Relaxed structures: Ga2SSe2

Biaxial strain was applied to Ga2SSe2 in the (001) plane. Positive strain is tensile. Indices refer to the conventional cell of the ordered crystal (Imm2). The atoms and the rest of the lattice relaxed, so that the only stress is the imposed one.

Ga2SSe2 (Imm2), relaxed in LDA (GPAW):
{"group": "Imm2", "cell": {"a": 3.78, "b": 11.183, "c": 5.368}, "sites": [["Ga", "4d", 0, 0.1569, 0.9997], ["S", "2a", 0, 0, 0.745], ["Se", "4d", 0, 0.3482, 0.7881]]}

Ga2SSe2 (Imm2), -1% biaxial strain in the (001) plane, relaxed in r2SCAN (VASP):
{"group": "Imm2", "cell": {"a": 3.796, "b": 11.28, "c": 5.601}, "sites": [["Ga", "4d", 0, 0.1572, 0.9993], ["S", "2a", 0, 0, 0.2351], ["Se", "4d", 0, 0.3423, 0.2229]]}

Ga2SSe2 (Imm2), -1% biaxial strain in the (001) plane, relaxed in PBEsol (Quantum ESPRESSO):
{"group": "Imm2", "cell": {"a": 3.77, "b": 11.161, "c": 5.507}, "sites": [["Ga", "4d", 0, 0.1571, 0.0005], ["S", "2a", 0, 0, 0.2464], ["Se", "4d", 0, 0.3471, 0.2161]]}

Ga2SSe2 (Imm2), -1% biaxial strain in the (001) plane, relaxed in LDA (GPAW):
{"group": "Imm2", "cell": {"a": 3.742, "b": 11.07, "c": 5.42}, "sites": [["Ga", "4d", 0, 0.1573, 0.0002], ["S", "2a", 0, 0, 0.2548], ["Se", "4d", 0, 0.3495, 0.2121]]}

Ga2SSe2 (Imm2), +1% biaxial strain in the (001) plane, relaxed in r2SCAN (VASP):
{"group": "Imm2", "cell": {"a": 3.872, "b": 11.508, "c": 5.503}, "sites": [["Ga", "4d", 0, 0.1563, 0.9995], ["S", "2a", 0, 0, 0.2347], ["Se", "4d", 0, 0.3398, 0.223]]}

Ga2SSe2 (Imm2), +1% biaxial strain in the (001) plane, relaxed in PBEsol (Quantum ESPRESSO):
{"group": "Imm2", "cell": {"a": 3.846, "b": 11.387, "c": 5.409}, "sites": [["Ga", "4d", 0, 0.1563, 0.0006], ["S", "2a", 0, 0, 0.2463], ["Se", "4d", 0, 0.3445, 0.216]]}

Ga2SSe2 (Imm2), +1% biaxial strain in the (001) plane, relaxed in LDA (GPAW):
{"group": "Imm2", "cell": {"a": 3.817, "b": 11.294, "c": 5.316}, "sites": [["Ga", "4d", 0, 0.1565, 0.0004], ["S", "2a", 0, 0, 0.2553], ["Se", "4d", 0, 0.347, 0.2117]]}

Ga2SSe2 (Imm2), +2% biaxial strain in the (001) plane, relaxed in r2SCAN (VASP):
{"group": "Imm2", "cell": {"a": 3.911, "b": 11.622, "c": 5.455}, "sites": [["Ga", "4d", 0, 0.156, 0.9995], ["S", "2a", 0, 0, 0.2342], ["Se", "4d", 0, 0.3386, 0.2231]]}

Ga2SSe2 (Imm2), +2% biaxial strain in the (001) plane, relaxed in PBEsol (Quantum ESPRESSO):
{"group": "Imm2", "cell": {"a": 3.884, "b": 11.5, "c": 5.358}, "sites": [["Ga", "4d", 0, 0.1559, 0.0007], ["S", "2a", 0, 0, 0.2463], ["Se", "4d", 0, 0.3431, 0.2159]]}

Ga2SSe2 (Imm2), +2% biaxial strain in the (001) plane, relaxed in LDA (GPAW):
{"group": "Imm2", "cell": {"a": 3.855, "b": 11.406, "c": 5.261}, "sites": [["Ga", "4d", 0, 0.1561, 0.0005], ["S", "2a", 0, 0, 0.2556], ["Se", "4d", 0, 0.3456, 0.2114]]}

Ga2SSe2 (Imm2), +2% biaxial strain in the (001) plane, other dimensions held, relaxed in r2SCAN (VASP):
{"group": "Imm2", "cell": {"a": 3.911, "b": 11.622, "c": 5.553}, "sites": [["Ga", "4d", 0, 0.1565, 0.999], ["S", "2a", 0, 0, 0.2285], ["Se", "4d", 0, 0.3374, 0.2265]]}

Ga2SSe2 (Imm2), +2% biaxial strain in the (001) plane, other dimensions held, relaxed in PBEsol (Quantum ESPRESSO):
{"group": "Imm2", "cell": {"a": 3.884, "b": 11.5, "c": 5.459}, "sites": [["Ga", "4d", 0, 0.1564, 0.0002], ["S", "2a", 0, 0, 0.2401], ["Se", "4d", 0, 0.3421, 0.2196]]}

Ga2SSe2 (Imm2), +2% biaxial strain in the (001) plane, other dimensions held, relaxed in LDA (GPAW):
{"group": "Imm2", "cell": {"a": 3.855, "b": 11.406, "c": 5.368}, "sites": [["Ga", "4d", 0, 0.1566, 0.9999], ["S", "2a", 0, 0, 0.2488], ["Se", "4d", 0, 0.3445, 0.2154]]}
